Relaxed surfaces of LaCu3 (R-3m)

Miller indices refer to the conventional cell with roughly a = 5.2 Å, c = 26.5 Å. A slab's termination, or an adsorbate's site, needn't be the most stable one. Unless it was free, the lattice is the bulk crystal's, which may come from another functional.

A (0001) slab (36 Cu and 12 La atoms), relaxed in r2SCAN:
48
Lattice="5.2733 0 0 0 9.1336 0 0 0 32.4603" pbc="T T F"
Cu 0 0.004 8.216
La 2.637 1.536 8.316
La 0 6.07 8.43
Cu 0 1.581 10.049
Cu 1.358 3.832 10.05
Cu 3.915 3.832 10.05
Cu 2.637 6.03 10.071
Cu 1.345 8.338 10.069
Cu 3.929 8.338 10.069
La 2.637 1.519 11.975
Cu 0 3.069 11.999
La 0 6.089 12.003
Cu 2.637 7.583 12.019
Cu 0 0.011 12.069
Cu 2.637 4.55 12.124
Cu 0 1.559 14.019
Cu 1.283 3.777 14.047
Cu 3.99 3.777 14.047
Cu 2.637 6.121 14.048
Cu 1.349 8.363 14.02
Cu 3.924 8.363 14.02
La 2.637 1.516 15.693
La 0 6.1 15.674
Cu 0 3.04 16.239
Cu 2.637 7.615 16.221
La 0 0.006 16.767
La 2.637 4.555 16.786
Cu 1.288 2.293 18.44
Cu 3.986 2.293 18.44
Cu 0 4.535 18.413
Cu 1.353 6.879 18.413
Cu 3.92 6.879 18.413
Cu 2.637 9.097 18.441
Cu 0 6.106 20.336
Cu 2.637 1.511 20.391
Cu 0 3.072 20.441
La 0 0.003 20.485
La 2.637 4.566 20.458
Cu 2.637 7.587 20.462
Cu 1.292 2.318 22.392
Cu 3.981 2.318 22.392
Cu 0 4.626 22.39
Cu 1.278 6.823 22.41
Cu 3.995 6.823 22.41
Cu 2.637 9.075 22.412
La 2.637 4.586 24.031
La 0 9.119 24.145
Cu 2.637 1.518 24.245

A (01-18) slab (36 Cu and 12 La atoms), relaxed in r2SCAN:
48
Lattice="5.2733 0 0 0 14.7999 0 0 0 25.3877" pbc="T T F"
La 0 5.274 8.138
Cu 2.637 0.886 8.253
Cu 0 12.091 8.252
La 2.637 10.822 8.609
Cu 1.271 7.898 8.733
Cu 4.003 7.898 8.733
La 0 2.029 8.81
Cu 2.637 3.635 8.873
Cu 1.286 13.909 9.278
Cu 3.988 13.909 9.278
Cu 2.637 6.057 9.743
Cu 0 9.813 9.683
Cu 2.637 8.516 10.63
Cu 0 12.101 10.606
Cu 1.267 4.32 10.921
Cu 4.006 4.32 10.921
La 2.637 1.544 11.013
La 0 7.225 11.368
Cu 0 14.769 11.356
Cu 1.344 10.258 11.79
Cu 3.929 10.258 11.79
La 2.637 13.029 11.789
Cu 0 2.399 12.246
Cu 2.637 6.028 12.315
Cu 0 4.783 13.073
Cu 2.637 8.412 13.141
Cu 1.292 0.553 13.598
Cu 3.981 0.553 13.598
La 0 12.582 13.599
La 2.637 3.586 14.019
Cu 2.637 10.841 14.032
La 0 9.267 14.375
Cu 1.37 6.491 14.467
Cu 3.903 6.491 14.467
Cu 0 2.295 14.758
Cu 2.637 13.51 14.782
Cu 0 4.754 15.645
Cu 2.637 0.998 15.705
Cu 1.351 11.702 16.11
Cu 3.922 11.702 16.11
Cu 0 7.176 16.515
La 2.637 8.782 16.578
Cu 1.366 2.913 16.654
Cu 3.907 2.913 16.654
La 0 14.789 16.779
Cu 0 9.924 17.135
Cu 2.637 13.519 17.136
La 2.637 5.537 17.25

A (1 0 -1 10) slab (45 Cu and 15 La atoms), relaxed in r2SCAN with the first 22 atoms held:
60
Lattice="5.2733 0 0 0 17.3913 0 0 0 26.5304" pbc="T T F"
Cu 0 4.916 11.489
Cu 2.637 1.375 11.717
Cu 1.271 14.402 11.689
Cu 4.002 14.402 11.689
La 2.637 11.606 12.085
La 0 9.783 12.237
Cu 0 2.623 12.605
Cu 1.366 6.987 12.633
Cu 3.908 6.987 12.633
Cu 2.637 16.472 12.833
La 2.637 3.997 13.265
Cu 0 12.693 13.265
Cu 2.637 8.913 13.697
Cu 1.366 1.008 13.898
Cu 3.908 1.008 13.898
Cu 0 5.372 13.925
La 0 15.603 14.294
La 2.637 13.78 14.445
Cu 2.637 6.62 14.814
Cu 1.271 10.984 14.841
Cu 4.002 10.984 14.841
Cu 0 3.078 15.042
La 0 1.901 7.793
Cu 0 12.329 8.392
Cu 1.279 16.627 8.475
Cu 3.994 16.627 8.475
La 2.637 13.625 8.61
Cu 2.637 8.667 8.821
Cu 0 4.538 9.091
Cu 2.637 1.097 9.284
La 2.637 5.37 9.299
Cu 1.343 10.621 9.529
Cu 3.93 10.621 9.529
Cu 0 14.747 9.472
La 0 7.643 9.751
Cu 1.266 2.886 10.424
Cu 4.008 2.886 10.424
Cu 2.637 15.999 10.41
Cu 0 12.511 10.724
La 0 17.358 11.124
Cu 2.637 8.553 11.194
Cu 2.637 16.833 15.336
La 0 8.028 15.406
Cu 0 12.875 15.807
Cu 1.266 5.108 16.106
Cu 4.008 5.108 16.106
Cu 2.637 9.387 16.12
La 0 0.352 16.779
Cu 1.343 14.765 17.002
Cu 3.93 14.765 17.002
Cu 0 10.639 17.058
La 2.637 2.625 17.231
Cu 2.637 6.898 17.246
Cu 0 3.457 17.44
Cu 2.637 16.719 17.709
La 2.637 11.761 17.921
Cu 1.279 8.759 18.055
Cu 3.994 8.759 18.055
Cu 0 13.057 18.138
La 0 6.094 18.737
